Relaxed crystal structures

CaRu2O6 (Pnma), relaxed in r2SCAN:
{"group": "Pnma", "cell": {"a": 10.782, "b": 7.309, "c": 5.294}, "sites": [["Ca", "4c", 0.4544, 0.25, 0.0452], ["Ru", "8d", 0.3606, 0.501, 0.5589], ["O", "8d", 0.2823, 0.4373, 0.8676], ["O", "8d", 0.5231, 0.4582, 0.7258], ["O", "4c", 0.6256, 0.25, 0.3267], ["O", "4c", 0.3554, 0.25, 0.4457]]}

ThTc2O6 (Pnma), relaxed in r2SCAN:
{"group": "Pnma", "cell": {"a": 11.056, "b": 7.576, "c": 5.348}, "sites": [["Th", "4c", 0.4477, 0.25, 0.0466], ["Tc", "8d", 0.3614, 0.5041, 0.5591], ["O", "8d", 0.2876, 0.4383, 0.8817], ["O", "8d", 0.5254, 0.4581, 0.7443], ["O", "4c", 0.6175, 0.25, 0.3208], ["O", "4c", 0.3591, 0.25, 0.4436]]}

CaOs2O6 (Pnma), relaxed in r2SCAN:
{"group": "Pnma", "cell": {"a": 10.924, "b": 7.348, "c": 5.304}, "sites": [["Ca", "4c", 0.4542, 0.25, 0.0445], ["Os", "8d", 0.3612, 0.5011, 0.5598], ["O", "8d", 0.2801, 0.4395, 0.8652], ["O", "8d", 0.5225, 0.4582, 0.727], ["O", "4c", 0.6243, 0.25, 0.328], ["O", "4c", 0.3571, 0.25, 0.4463]]}

CaOs2O6 (Pnma), relaxed in r2SCANh:
{"group": "Pnma", "cell": {"a": 10.882, "b": 7.336, "c": 5.302}, "sites": [["Ca", "4c", 0.454, 0.25, 0.0445], ["Os", "8d", 0.3615, 0.5013, 0.5586], ["O", "8d", 0.2808, 0.44, 0.8655], ["O", "8d", 0.5224, 0.4586, 0.7271], ["O", "4c", 0.624, 0.25, 0.3301], ["O", "4c", 0.357, 0.25, 0.4468]]}

PdOs2O6 (Immm), relaxed in r2SCAN:
{"group": "Immm", "cell": {"a": 7.325, "b": 7.456, "c": 7.548}, "sites": [["Pd", "2b", 0, 0.5, 0.5], ["Pd", "2d", 0.5, 0, 0.5], ["Os", "8k", 0.25, 0.25, 0.25], ["O", "8l", 0, 0.2022, 0.2746], ["O", "8m", 0.2995, 0, 0.1809], ["O", "8n", 0.2016, 0.315, 0]]}

ZnOs2O6 (P42/mnm), relaxed in r2SCAN:
{"group": "P4_2/mnm", "cell": {"a": 4.603, "c": 9.201}, "sites": [["Zn", "2a", 0, 0, 0], ["Os", "4e", 0, 0, 0.3297], ["O", "4f", 0.3177, 0.3177, 0], ["O", "8j", 0.2982, 0.2982, 0.3238]]}

CaOs2O6 (Pmc21), relaxed in r2SCAN:
{"group": "Pmc2_1", "cell": {"a": 7.584, "b": 5.287, "c": 5.374}, "sites": [["Ca", "2a", 0, 0.7393, 0.025], ["Os", "4c", 0.2633, 0.7525, 0.482], ["O", "2a", 0, 0.8316, 0.4656], ["O", "2b", 0.5, 0.6629, 0.4938], ["O", "4c", 0.2002, 0.4637, 0.2659], ["O", "4c", 0.2867, 0.0402, 0.6932]]}

NiOs2O6 (P42/mnm), relaxed in r2SCAN:
{"group": "P4_2/mnm", "cell": {"a": 4.521, "c": 9.206}, "sites": [["Ni", "2a", 0, 0, 0], ["Os", "4e", 0, 0, 0.3315], ["O", "4f", 0.3132, 0.3132, 0], ["O", "8j", 0.2986, 0.2986, 0.327]]}

MgOs2O6 (Pbcn), relaxed in r2SCAN:
{"group": "Pbcn", "cell": {"a": 13.449, "b": 5.677, "c": 5.123}, "sites": [["Mg", "4c", 0, 0.1507, 0.25], ["Os", "8d", 0.1644, 0.348, 0.7718], ["O", "8d", 0.0939, 0.3935, 0.4462], ["O", "8d", 0.0823, 0.1222, 0.9097], ["O", "8d", 0.2554, 0.1231, 0.5981]]}

MgOs2O6 (C2/m), relaxed in r2SCAN:
{"group": "C2/m", "cell": {"a": 4.576, "b": 8.573, "c": 4.87, "beta": 92.05}, "sites": [["Mg", "2a", 0, 0, 0], ["Os", "4h", 0, 0.3201, 0.5], ["O", "4i", 0.328, 0, 0.2988], ["O", "8j", 0.1746, 0.1655, 0.751]]}
